Relaxed structures from a DFT study of S on Mo's site at the 1/2⟨111⟩ edge dislocation in Mo (Im-3m)

They can include metastable forms and reference structures, such as a clean host or a free molecule. Learned potentials proposed many of the starting structures, and made any amorphous part.

The defect in the dipole's cell (Mo608S), relaxed in PBEsol with the first 426 atoms held:
609
Lattice="39.4671 0 0 0.48 30.9928 -2.5555 0 0 7.6665" pbc="T T T"
Mo 0.737 15.525 -1.279
Mo 3.352 15.666 -1.283
Mo 16.553 15.688 -1.271
Mo 5.978 15.79 -1.285
Mo 13.926 15.808 -1.269
Mo 8.623 15.868 -1.281
Mo 11.278 15.875 -1.274
Mo 29.684 19.533 -1.282
Mo 27.104 19.623 -1.289
Mo 32.266 19.604 -1.273
Mo 24.531 19.795 -1.278
Mo 34.839 19.768 -1.281
Mo 37.435 19.928 -1.289
Mo 21.933 19.953 -1.27
Mo 0.596 20.058 -1.292
Mo 19.305 20.083 -1.265
Mo 3.249 20.169 -1.292
Mo 16.651 20.191 -1.264
Mo 5.921 20.255 -1.288
Mo 8.605 20.305 -1.281
Mo 11.294 20.31 -1.274
Mo 13.979 20.27 -1.267
Mo 27.971 24.166 -1.327
Mo 25.057 24.304 -1.307
Mo 22.265 24.427 -1.293
Mo 37.087 24.398 -1.264
Mo 19.516 24.539 -1.283
Mo 39.84 24.508 -1.276
Mo 3.116 24.606 -1.279
Mo 16.776 24.633 -1.279
Mo 5.853 24.684 -1.278
Mo 8.585 24.732 -1.278
Mo 11.314 24.739 -1.277
Mo 14.043 24.704 -1.277
Mo 28.253 28.445 -1.284
Mo 31.094 28.434 -1.273
Mo 33.944 28.545 -1.273
Mo 22.545 28.731 -1.287
Mo 36.798 28.696 -1.271
Mo 39.632 28.833 -1.274
Mo 19.711 28.874 -1.284
Mo 2.982 28.958 -1.275
Mo 16.897 29.002 -1.282
Mo 5.782 29.067 -1.276
Mo 8.563 29.141 -1.276
Mo 14.105 29.103 -1.283
Mo 11.332 29.156 -1.281
Mo 31.349 24.154 -1.236
Mo 34.287 24.279 -1.249
Mo 7.921 9.15 -0.061
Mo 0.536 0.027 -0.001
Mo 17.433 0.123 -0.001
Mo 3.369 0.162 -0.002
Mo 6.193 0.287 -0.003
Mo 14.602 0.259 -0.001
Mo 8.998 0.365 -0.001
Mo 11.792 0.355 -0.001
Mo 37.024 4.211 -0.005
Mo 0.342 4.321 -0.009
Mo 3.151 4.448 -0.015
Mo 6.005 4.602 -0.018
Mo 14.806 4.567 0.015
Mo 11.882 4.737 0
Mo 8.942 4.756 -0.001
Mo 36.887 8.604 0.007
Mo 39.581 8.703 0.005
Mo 2.783 8.817 0
Mo 5.402 8.957 -0.021
Mo 10.372 9.237 0.008
Mo 36.768 13.08 0.011
Mo 39.395 13.207 0.009
Mo 2.541 13.349 0.006
Mo 5.145 13.5 0.004
Mo 15.631 13.474 -0.004
Mo 7.76 13.626 0.002
Mo 13.021 13.609 -0.001
Mo 10.391 13.67 0
Mo 31.436 17.35 -0.004
Mo 34.056 17.456 -0.006
Mo 36.662 17.604 -0.008
Mo 39.271 17.75 -0.011
Mo 2.426 17.883 -0.013
Mo 18.353 17.864 0.012
Mo 5.066 17.995 -0.012
Mo 15.719 17.981 0.014
Mo 7.724 18.072 -0.007
Mo 10.396 18.096 0.002
Mo 13.065 18.064 0.01
Mo 28.889 21.777 -0.039
Mo 31.322 21.8 0.047
Mo 26.404 21.953 -0.046
Mo 33.816 21.99 0.031
Mo 23.836 22.123 -0.01
Mo 36.407 22.143 0.001
Mo 21.19 22.253 0.002
Mo 39.064 22.264 -0.007
Mo 2.286 22.367 -0.008
Mo 15.813 22.448 0.007
Mo 18.508 22.36 0.006
Mo 4.986 22.452 -0.007
Mo 7.693 22.509 -0.004
Mo 10.401 22.529 0.001
Mo 13.109 22.507 0.004
Mo 30.154 26.221 -0.002
Mo 27.205 26.314 -0.014
Mo 33.105 26.345 0.016
Mo 24.314 26.489 -0.017
Mo 35.979 26.508 0.014
Mo 21.483 26.634 -0.013
Mo 38.8 26.642 0.008
Mo 2.124 26.756 0.004
Mo 18.688 26.756 -0.007
Mo 4.898 26.854 0.002
Mo 7.657 26.924 0.001
Mo 10.407 26.95 0
Mo 13.156 26.926 -0.003
Mo 15.914 26.857 -0.004
Mo 32.944 30.681 0
Mo 35.763 30.797 -0.001
Mo 38.594 30.931 -0.001
Mo 12.836 9.119 0.058
Mo 4.847 6.682 1.25
Mo 7.726 6.818 1.226
Mo 26.007 24.257 1.242
Mo 36.157 2.006 1.274
Mo 38.969 2.127 1.272
Mo 2.33 2.26 1.269
Mo 5.179 2.408 1.269
Mo 8.033 2.543 1.271
Mo 13.721 2.477 1.281
Mo 10.875 2.571 1.279
Mo 36.044 6.367 1.277
Mo 38.785 6.46 1.275
Mo 2.066 6.567 1.267
Mo 14.068 6.742 1.31
Mo 11.056 6.852 1.3
Mo 35.934 10.801 1.29
Mo 38.594 10.906 1.29
Mo 1.764 11.03 1.288
Mo 4.369 11.178 1.281
Mo 14.681 11.264 1.281
Mo 6.945 11.353 1.271
Mo 12.107 11.42 1.286
Mo 9.524 11.462 1.274
Mo 35.846 15.293 1.283
Mo 38.463 15.43 1.279
Mo 1.608 15.573 1.275
Mo 4.225 15.71 1.271
Mo 6.857 15.822 1.271
Mo 14.804 15.772 1.287
Mo 9.509 15.879 1.276
Mo 12.163 15.86 1.284
Mo 30.546 19.54 1.279
Mo 27.963 19.579 1.267
Mo 25.39 19.734 1.272
Mo 33.125 19.651 1.282
Mo 35.701 19.825 1.271
Mo 22.803 19.905 1.283
Mo 20.184 20.042 1.288
Mo 38.308 19.973 1.265
Mo 1.477 20.097 1.264
Mo 4.138 20.201 1.263
Mo 14.872 20.248 1.29
Mo 17.538 20.157 1.291
Mo 6.814 20.276 1.27
Mo 9.502 20.311 1.276
Mo 12.19 20.302 1.284
Mo 29.027 24.149 1.255
Mo 32.351 24.185 1.327
Mo 35.228 24.321 1.302
Mo 23.188 24.387 1.257
Mo 38.007 24.436 1.286
Mo 1.288 24.542 1.279
Mo 20.43 24.503 1.27
Mo 4.029 24.635 1.277
Mo 17.689 24.604 1.276
Mo 6.765 24.704 1.276
Mo 9.495 24.739 1.278
Mo 12.223 24.732 1.278
Mo 14.953 24.684 1.278
Mo 29.2 28.429 1.274
Mo 26.354 28.522 1.272
Mo 32.042 28.46 1.282
Mo 34.896 28.595 1.284
Mo 23.495 28.68 1.269
Mo 37.745 28.743 1.284
Mo 20.653 28.828 1.27
Mo 1.106 28.876 1.282
Mo 3.917 28.997 1.28
Mo 17.833 28.961 1.272
Mo 6.712 29.097 1.28
Mo 12.255 29.145 1.275
Mo 15.033 29.074 1.272
Mo 9.486 29.154 1.278
Mo 37.95 4.246 2.55
Mo 1.275 4.361 2.545
Mo 4.096 4.495 2.539
Mo 6.971 4.659 2.537
Mo 6.254 9.014 2.521
Mo 8.748 9.203 2.507
Mo 34.926 17.504 2.549
Mo 37.531 17.654 2.547
Mo 0.676 17.796 2.544
Mo 3.303 17.923 2.542
Mo 5.95 18.025 2.544
Mo 29.695 21.763 2.547
Mo 27.233 21.879 2.495
Mo 24.703 22.072 2.538
Mo 0.491 22.3 2.548
Mo 3.185 22.398 2.547
Mo 5.887 22.475 2.549
Mo 25.269 26.432 2.539
Mo 22.421 26.589 2.541
Mo 19.617 26.718 2.547
Mo 1.48 0.072 2.554
Mo 4.312 0.206 2.554
Mo 15.544 0.216 2.554
Mo 7.13 0.321 2.553
Mo 12.727 0.331 2.556
Mo 9.93 0.373 2.554
Mo 12.871 4.684 2.567
Mo 9.923 4.78 2.555
Mo 37.787 8.635 2.562
Mo 1.008 8.739 2.56
Mo 3.665 8.86 2.552
Mo 13.665 9.045 2.599
Mo 11.18 9.222 2.593
Mo 37.646 13.12 2.566
Mo 0.801 13.253 2.564
Mo 3.409 13.399 2.561
Mo 6.015 13.547 2.559
Mo 13.892 13.569 2.553
Mo 8.635 13.652 2.557
Mo 11.269 13.661 2.556
Mo 32.312 17.377 2.552
Mo 19.227 17.82 2.566
Mo 16.6 17.945 2.569
Mo 13.952 18.041 2.567
Mo 8.614 18.086 2.55
Mo 11.287 18.092 2.56
Mo 32.148 21.854 2.614
Mo 34.668 22.046 2.574
Mo 22.076 22.214 2.556
Mo 37.289 22.186 2.553
Mo 19.405 22.326 2.561
Mo 16.712 22.421 2.562
Mo 8.596 22.52 2.553
Mo 11.304 22.526 2.557
Mo 14.012 22.491 2.56
Mo 31.135 26.246 2.554
Mo 28.195 26.261 2.554
Mo 34.071 26.401 2.572
Mo 36.924 26.555 2.568
Mo 39.732 26.682 2.562
Mo 3.05 26.791 2.558
Mo 16.837 26.826 2.55
Mo 5.819 26.882 2.557
Mo 8.574 26.938 2.556
Mo 11.323 26.948 2.554
Mo 14.074 26.907 2.552
Mo 33.881 30.716 2.556
Mo 36.706 30.841 2.555
Mo 39.539 30.976 2.555
Mo 34.292 1.935 3.829
Mo 37.092 2.045 3.829
Mo 0.443 2.17 3.827
Mo 3.277 2.308 3.824
Mo 14.674 2.425 3.839
Mo 6.132 2.458 3.825
Mo 8.98 2.568 3.826
Mo 11.822 2.555 3.837
Mo 36.957 6.397 3.832
Mo 0.233 6.494 3.828
Mo 2.987 6.605 3.816
Mo 5.788 6.724 3.801
Mo 8.73 6.847 3.791
Mo 36.823 10.834 3.845
Mo 39.476 10.945 3.845
Mo 2.636 11.076 3.842
Mo 5.231 11.236 3.833
Mo 7.805 11.399 3.826
Mo 12.967 11.376 3.841
Mo 10.387 11.468 3.835
Mo 34.094 15.213 3.839
Mo 36.719 15.337 3.837
Mo 39.334 15.478 3.833
Mo 2.48 15.62 3.828
Mo 15.679 15.732 3.841
Mo 5.101 15.752 3.825
Mo 7.739 15.848 3.828
Mo 13.045 15.837 3.841
Mo 10.394 15.881 3.835
Mo 28.822 19.548 3.825
Mo 31.406 19.565 3.838
Mo 26.245 19.673 3.825
Mo 33.982 19.707 3.835
Mo 23.668 19.852 3.836
Mo 36.566 19.879 3.825
Mo 21.06 19.999 3.843
Mo 39.184 20.016 3.82
Mo 2.362 20.134 3.819
Mo 18.423 20.121 3.846
Mo 5.028 20.23 3.821
Mo 15.762 20.221 3.846
Mo 7.709 20.293 3.827
Mo 10.398 20.313 3.834
Mo 13.085 20.288 3.841
Mo 30.25 24.149 3.846
Mo 26.979 24.205 3.786
Mo 24.119 24.346 3.808
Mo 21.346 24.466 3.824
Mo 38.925 24.473 3.838
Mo 2.202 24.575 3.833
Mo 18.602 24.572 3.83
Mo 4.942 24.661 3.832
Mo 7.675 24.72 3.832
Mo 10.405 24.741 3.833
Mo 13.133 24.72 3.833
Mo 15.864 24.66 3.832
Mo 30.148 28.426 3.835
Mo 27.305 28.478 3.828
Mo 32.991 28.498 3.837
Mo 35.848 28.646 3.84
Mo 21.598 28.781 3.825
Mo 38.689 28.789 3.839
Mo 2.045 28.918 3.836
Mo 18.771 28.919 3.827
Mo 4.851 29.034 3.835
Mo 15.964 29.04 3.828
Mo 7.638 29.122 3.835
Mo 13.179 29.128 3.829
Mo 10.409 29.159 3.832
Mo 12.106 6.833 3.881
Mo 33.33 24.232 3.87
Mo 36.161 24.359 3.853
Mo 2.425 0.117 5.11
Mo 5.254 0.248 5.109
Mo 16.488 0.17 5.109
Mo 8.065 0.348 5.109
Mo 13.663 0.298 5.111
Mo 10.86 0.369 5.109
Mo 36.099 4.179 5.106
Mo 38.878 4.283 5.103
Mo 2.211 4.403 5.099
Mo 5.047 4.546 5.093
Mo 13.843 4.626 5.127
Mo 7.948 4.712 5.099
Mo 10.895 4.772 5.108
Mo 38.685 8.668 5.117
Mo 1.898 8.776 5.114
Mo 4.54 8.907 5.101
Mo 7.095 9.082 5.061
Mo 9.574 9.234 5.087
Mo 35.888 13.042 5.121
Mo 38.521 13.163 5.121
Mo 1.672 13.3 5.119
Mo 4.277 13.45 5.115
Mo 14.762 13.523 5.107
Mo 6.886 13.59 5.114
Mo 12.146 13.64 5.111
Mo 9.513 13.667 5.112
Mo 33.185 17.413 5.106
Mo 35.794 17.554 5.105
Mo 38.4 17.703 5.101
Mo 1.55 17.84 5.099
Mo 17.478 17.906 5.124
Mo 4.184 17.96 5.098
Mo 14.837 18.013 5.123
Mo 6.836 18.051 5.101
Mo 9.504 18.094 5.109
Mo 12.177 18.081 5.118
Mo 28.059 21.819 5.053
Mo 30.495 21.768 5.135
Mo 25.558 22.018 5.081
Mo 35.532 22.096 5.119
Mo 22.958 22.17 5.108
Mo 38.174 22.226 5.106
Mo 1.388 22.334 5.103
Mo 20.299 22.291 5.116
Mo 4.085 22.426 5.103
Mo 17.611 22.392 5.118
Mo 6.79 22.494 5.105
Mo 9.499 22.527 5.11
Mo 12.207 22.519 5.113
Mo 14.913 22.471 5.117
Mo 29.181 26.228 5.112
Mo 32.129 26.291 5.121
Mo 26.233 26.372 5.093
Mo 23.365 26.541 5.095
Mo 35.029 26.457 5.126
Mo 37.864 26.6 5.121
Mo 1.196 26.72 5.116
Mo 20.548 26.677 5.101
Mo 3.974 26.824 5.113
Mo 17.761 26.792 5.105
Mo 6.739 26.905 5.112
Mo 9.491 26.947 5.111
Mo 12.239 26.94 5.108
Mo 14.993 26.884 5.107
Mo 34.821 30.755 5.111
Mo 37.65 30.886 5.111
Mo 12.011 9.179 5.168
Mo 32.975 21.922 5.159
Mo 6.746 6.771 6.35
Mo 35.223 1.969 6.385
Mo 38.03 2.085 6.383
Mo 1.385 2.214 6.382
Mo 4.227 2.357 6.38
Mo 15.628 2.372 6.396
Mo 7.084 2.505 6.384
Mo 12.77 2.521 6.391
Mo 9.927 2.575 6.386
Mo 37.871 6.428 6.387
Mo 1.149 6.53 6.381
Mo 3.913 6.644 6.367
Mo 13.098 6.794 6.433
Mo 9.837 6.851 6.375
Mo 37.71 10.868 6.401
Mo 0.888 10.987 6.401
Mo 3.505 11.125 6.396
Mo 6.089 11.297 6.385
Mo 13.826 11.325 6.396
Mo 8.665 11.438 6.381
Mo 11.248 11.452 6.396
Mo 34.971 15.251 6.394
Mo 37.592 15.383 6.391
Mo 19.166 15.547 -1.275
Mo 25.401 28.574 -1.285
Mo 25.995 4.094 0.004
Mo 28.743 4.06 0.001
Mo 31.495 4.065 -0.003
Mo 34.253 4.121 -0.004
Mo 23.247 4.186 -0.003
Mo 20.465 4.288 0.007
Mo 17.659 4.413 0.011
Mo 26.048 8.508 -0.026
Mo 28.751 8.476 -0.004
Mo 31.469 8.481 0.003
Mo 34.182 8.527 0.006
Mo 23.354 8.59 0.019
Mo 20.673 8.675 -0.011
Mo 18.005 8.785 -0.008
Mo 15.368 8.925 0.016
Mo 28.774 12.899 -0.004
Mo 31.453 12.912 0.003
Mo 23.478 13.038 -0.022
Mo 26.117 12.96 -0.009
Mo 34.12 12.976 0.009
Mo 20.848 13.173 -0.011
Mo 18.235 13.318 -0.009
Mo 28.802 17.337 -0.001
Mo 26.178 17.43 0.001
Mo 23.574 17.574 0.003
Mo 20.969 17.728 0.008
Mo 30.145 30.628 -0.001
Mo 27.347 30.671 -0.003
Mo 24.532 30.783 -0.001
Mo 21.699 30.927 -0.002
Mo 30.586 1.849 1.276
Mo 25.04 1.934 1.28
Mo 27.818 1.857 1.277
Mo 33.362 1.906 1.274
Mo 22.244 2.042 1.283
Mo 19.425 2.172 1.283
Mo 16.581 2.32 1.284
Mo 25.122 6.329 1.274
Mo 27.85 6.263 1.286
Mo 30.575 6.265 1.278
Mo 33.307 6.299 1.277
Mo 22.393 6.399 1.268
Mo 19.649 6.499 1.282
Mo 16.89 6.613 1.295
Mo 25.199 10.744 1.268
Mo 27.881 10.703 1.272
Mo 30.567 10.688 1.278
Mo 33.255 10.724 1.285
Mo 22.536 10.843 1.263
Mo 19.889 10.956 1.264
Mo 17.27 11.092 1.269
Mo 27.909 15.139 1.269
Mo 30.562 15.12 1.277
Mo 25.268 15.216 1.267
Mo 33.214 15.179 1.283
Mo 22.646 15.357 1.273
Mo 20.035 15.497 1.278
Mo 17.425 15.642 1.284
Mo 26.984 8.5 2.503
Mo 21.583 8.642 2.546
Mo 18.891 8.746 2.548
Mo 24.354 13.02 2.539
Mo 21.726 13.129 2.539
Mo 19.105 13.269 2.547
Mo 18.379 0.076 2.555
Mo 24.169 4.147 2.555
Mo 26.913 4.08 2.559
Mo 29.664 4.055 2.555
Mo 32.413 4.08 2.552
Mo 35.175 4.149 2.552
Mo 21.398 4.251 2.557
Mo 18.597 4.367 2.566
Mo 15.764 4.511 2.57
Mo 24.277 8.549 2.587
Mo 29.672 8.473 2.555
Mo 32.372 8.492 2.564
Mo 35.087 8.55 2.561
Mo 16.239 8.875 2.561
Mo 27 12.921 2.553
Mo 29.671 12.899 2.554
Mo 32.344 12.928 2.562
Mo 35.005 13.007 2.566
Mo 16.499 13.421 2.551
Mo 29.681 17.331 2.554
Mo 27.05 17.388 2.555
Mo 24.442 17.525 2.558
Mo 21.839 17.676 2.561
Mo 28.282 30.646 2.553
Mo 31.074 30.638 2.555
Mo 25.473 30.743 2.553
Mo 22.642 30.877 2.555
Mo 28.738 1.849 3.831
Mo 25.968 1.9 3.836
Mo 31.51 1.861 3.83
Mo 23.179 2 3.836
Mo 20.367 2.128 3.839
Mo 17.532 2.269 3.84
Mo 23.271 6.339 3.816
Mo 26.019 6.327 3.845
Mo 28.746 6.273 3.833
Mo 31.483 6.271 3.835
Mo 34.218 6.318 3.833
Mo 20.559 6.465 3.832
Mo 17.818 6.578 3.847
Mo 26.078 10.705 3.829
Mo 28.762 10.68 3.831
Mo 31.46 10.695 3.838
Mo 34.149 10.747 3.843
Mo 23.404 10.844 3.812
Mo 20.767 10.914 3.819
Mo 18.142 11.039 3.825
Mo 15.54 11.203 3.831
Mo 28.789 15.118 3.825
Mo 31.447 15.133 3.834
Mo 26.144 15.188 3.825
Mo 23.519 15.31 3.826
Mo 20.905 15.45 3.832
Mo 18.296 15.594 3.838
Mo 24.448 28.627 3.825
Mo 15.019 6.694 3.859
S 25.165 8.425 5.01
Mo 19.326 0.029 5.109
Mo 25.083 4.128 5.114
Mo 27.832 4.062 5.106
Mo 30.58 4.056 5.107
Mo 33.334 4.098 5.108
Mo 22.315 4.208 5.118
Mo 19.532 4.325 5.119
Mo 16.713 4.46 5.125
Mo 27.826 8.478 5.113
Mo 30.555 8.474 5.113
Mo 33.283 8.508 5.115
Mo 22.501 8.607 5.094
Mo 35.984 8.576 5.118
Mo 19.793 8.709 5.102
Mo 17.115 8.829 5.111
Mo 14.516 8.981 5.138
Mo 27.892 12.918 5.101
Mo 30.564 12.904 5.111
Mo 33.234 12.949 5.119
Mo 25.234 12.978 5.098
Mo 22.59 13.101 5.098
Mo 19.973 13.222 5.1
Mo 17.366 13.369 5.105
Mo 30.557 17.332 5.109
Mo 27.926 17.358 5.109
Mo 25.309 17.473 5.113
Mo 22.706 17.627 5.117
Mo 20.1 17.772 5.12
Mo 29.213 30.633 5.111
Mo 26.411 30.701 5.108
Mo 32.009 30.654 5.111
Mo 23.588 30.831 5.11
Mo 20.751 30.972 5.11
Mo 29.663 1.845 6.386
Mo 26.894 1.874 6.391
Mo 32.434 1.881 6.385
Mo 24.112 1.964 6.391
Mo 21.31 2.086 6.395
Mo 18.479 2.219 6.395
Mo 26.965 6.255 6.414
Mo 29.669 6.263 6.39
Mo 32.392 6.287 6.385
Mo 35.132 6.341 6.389
Mo 21.488 6.439 6.389
Mo 24.228 6.373 6.365
Mo 18.736 6.536 6.394
Mo 15.958 6.653 6.412
Mo 26.987 10.728 6.393
Mo 29.668 10.683 6.387
Mo 32.356 10.703 6.391
Mo 24.313 10.772 6.372
Mo 35.043 10.773 6.4
Mo 21.661 10.869 6.374
Mo 19.017 10.998 6.375
Mo 16.404 11.145 6.384
Mo 29.677 15.115 6.384
Mo 27.025 15.161 6.38
Mo 32.331 15.152 6.392
Mo 24.393 15.264 6.38
Mo 21.779 15.396 6.388

The defect in the perfect supercell (Mo215S), relaxed in PBEsol with the first 32 atoms held:
216
Lattice="21.6841 0 0 10.8421 19.9182 3.8332 0 0 7.6665" pbc="T T T"
Mo 13.553 0 0
Mo 9.035 13.279 2.556
Mo 11.746 13.279 2.556
Mo 17.167 13.279 2.556
Mo 13.553 6.639 3.833
Mo 13.553 11.066 3.833
Mo 21.684 15.492 3.833
Mo 24.395 15.492 3.833
Mo 27.105 15.492 3.833
Mo 12.649 0 5.111
Mo 12.649 8.853 5.111
Mo 9.939 13.279 5.111
Mo 15.36 13.279 5.111
Mo 18.07 13.279 5.111
Mo 23.491 17.705 5.111
Mo 26.202 17.705 5.111
Mo 11.746 11.066 6.389
Mo 14.456 11.066 6.389
Mo 22.588 15.492 6.389
Mo 25.298 15.492 6.389
Mo 28.009 15.492 6.389
Mo 13.553 8.853 7.667
Mo 10.842 13.279 7.667
Mo 16.263 13.279 7.667
Mo 24.395 17.705 7.667
Mo 12.649 11.066 8.944
Mo 15.36 11.066 8.944
Mo 20.781 15.492 8.944
Mo 23.491 15.492 8.944
Mo 26.202 15.492 8.944
Mo 22.588 17.705 10.222
Mo 25.298 17.705 10.222
Mo -0.002 -0.002 0.003
Mo 10.841 0.001 0.001
Mo 18.976 0.004 0
Mo 1.821 2.236 1.262
Mo 4.532 2.189 1.306
Mo 7.227 2.218 1.28
Mo 9.933 2.218 1.277
Mo 12.65 2.213 1.278
Mo 15.36 2.214 1.278
Mo 18.075 2.214 1.276
Mo 20.794 2.224 1.275
Mo 7.227 6.632 1.279
Mo 9.934 6.636 1.278
Mo 12.651 6.64 1.278
Mo 15.361 6.64 1.277
Mo 20.793 6.63 1.276
Mo 4.529 6.667 1.304
Mo 0.912 0.017 2.546
Mo 3.605 4.427 2.53
Mo 17.175 4.427 2.55
Mo 22.595 8.835 2.547
Mo 3.611 -0.001 2.561
Mo 6.319 0.006 2.558
Mo 9.032 0.002 2.556
Mo 11.745 0.002 2.555
Mo 14.457 0.001 2.556
Mo 17.169 0.002 2.555
Mo 19.881 0.006 2.556
Mo 6.309 4.428 2.555
Mo 9.028 4.426 2.559
Mo 11.745 4.427 2.554
Mo 14.457 4.426 2.556
Mo 19.878 4.426 2.553
Mo 22.576 4.429 2.581
Mo 6.317 8.844 2.557
Mo 9.031 8.85 2.556
Mo 19.882 8.848 2.555
Mo 11.746 8.852 2.555
Mo 14.457 8.852 2.556
Mo 17.17 8.851 2.555
Mo 25.295 8.855 2.561
Mo 14.457 13.279 2.556
Mo 19.877 13.279 2.555
Mo 22.588 13.277 2.555
Mo 25.298 13.279 2.555
Mo 28.008 13.276 2.556
Mo 2.709 2.225 3.835
Mo 5.423 2.205 3.841
Mo 8.129 2.215 3.836
Mo 10.842 2.215 3.834
Mo 13.552 2.215 3.833
Mo 16.265 2.214 3.832
Mo 18.977 2.216 3.831
Mo 21.689 2.213 3.826
Mo 5.422 6.648 3.841
Mo 8.128 6.637 3.836
Mo 10.841 6.638 3.834
Mo 16.265 6.638 3.832
Mo 18.976 6.639 3.831
Mo 21.687 6.639 3.83
Mo 24.394 6.628 3.834
Mo 8.13 11.064 3.834
Mo 10.841 11.064 3.835
Mo 16.264 11.065 3.833
Mo 18.976 11.066 3.833
Mo 21.686 11.065 3.837
Mo 24.393 11.055 3.833
Mo 27.104 11.063 3.833
Mo 10.842 15.493 3.834
Mo 13.553 15.495 3.834
Mo 16.264 15.493 3.833
Mo 18.974 15.492 3.834
Mo 29.817 15.493 3.833
Mo 1.814 0.004 5.109
Mo 4.514 0.009 5.115
Mo 7.226 0.003 5.113
Mo 9.936 0.002 5.111
Mo 15.361 0.002 5.111
Mo 18.074 0.002 5.111
Mo 20.79 0.008 5.107
Mo 4.541 4.426 5.054
Mo 7.231 4.426 5.117
Mo 9.933 4.426 5.114
Mo 12.649 4.427 5.112
Mo 15.362 4.426 5.111
Mo 18.077 4.427 5.108
Mo 20.799 4.426 5.106
Mo 23.508 4.425 5.146
Mo 7.225 8.849 5.112
Mo 20.79 8.847 5.106
Mo 23.496 8.848 5.109
Mo 26.197 8.842 5.118
Mo 9.937 8.851 5.111
Mo 15.362 8.851 5.111
Mo 18.073 8.852 5.111
Mo 7.228 13.279 5.111
Mo 12.649 13.279 5.111
Mo 20.782 13.275 5.11
Mo 23.492 13.278 5.111
Mo 26.2 13.276 5.111
Mo 9.944 17.711 5.114
Mo 12.65 17.71 5.111
Mo 15.358 17.708 5.11
Mo 18.069 17.71 5.111
Mo 20.779 17.705 5.112
Mo 28.913 17.706 5.111
Mo 6.312 2.224 6.393
Mo 9.031 2.214 6.391
Mo 11.744 2.214 6.389
Mo 14.456 2.213 6.388
Mo 17.172 2.219 6.389
Mo 19.875 2.216 6.384
Mo 22.562 2.185 6.378
Mo 3.6 2.252 6.402
Mo 3.599 6.604 6.404
Mo 6.311 6.629 6.393
Mo 9.032 6.639 6.391
Mo 11.745 6.639 6.389
Mo 14.456 6.641 6.388
Mo 17.173 6.633 6.39
Mo 19.874 6.639 6.384
Mo 22.565 6.665 6.382
Mo 6.321 11.061 6.387
Mo 9.034 11.065 6.39
Mo 17.168 11.066 6.388
Mo 19.878 11.062 6.389
Mo 22.59 11.063 6.39
Mo 25.296 11.061 6.391
Mo 9.035 15.492 6.389
Mo 11.747 15.495 6.389
Mo 14.455 15.493 6.389
Mo 17.166 15.495 6.389
Mo 19.877 15.492 6.389
S 2.786 4.407 7.561
Mo 2.713 0.014 7.667
Mo 5.419 0.003 7.664
Mo 8.131 0.003 7.665
Mo 16.264 0.002 7.665
Mo 5.378 4.424 7.673
Mo 8.12 4.427 7.669
Mo 10.841 4.426 7.668
Mo 13.554 4.426 7.666
Mo 16.263 4.427 7.665
Mo 18.996 4.426 7.662
Mo 21.711 4.428 7.655
Mo 8.13 8.85 7.665
Mo 24.393 8.838 7.668
Mo 5.42 8.851 7.663
Mo 10.841 8.851 7.668
Mo 16.264 8.852 7.666
Mo 18.975 8.85 7.667
Mo 21.682 8.855 7.666
Mo 8.131 13.279 7.667
Mo 13.553 13.28 7.666
Mo 18.975 13.278 7.665
Mo 21.684 13.278 7.666
Mo 24.395 13.276 7.666
Mo 27.105 13.278 7.665
Mo 10.844 17.708 7.668
Mo 13.552 17.716 7.666
Mo 16.262 17.706 7.665
Mo 18.972 17.706 7.667
Mo 21.684 17.706 7.667
Mo 27.107 17.707 7.666
Mo 29.818 17.707 7.665
Mo 18.076 6.638 8.943
Mo 23.502 6.619 8.934
Mo 7.226 11.062 8.944
Mo 9.938 11.065 8.946
Mo 18.072 11.066 8.945
Mo 20.786 11.059 8.947
Mo 23.491 11.062 8.944
Mo 26.2 11.063 8.945
Mo 9.94 15.496 8.944
Mo 12.65 15.492 8.945
Mo 15.36 15.495 8.944
Mo 18.07 15.492 8.945
Mo 28.912 15.492 8.945
Mo 11.748 17.708 10.222
Mo 14.455 17.709 10.224
Mo 17.163 17.711 10.221
Mo 19.876 17.705 10.223
Mo 28.009 17.706 10.221
Mo 30.72 17.707 10.222
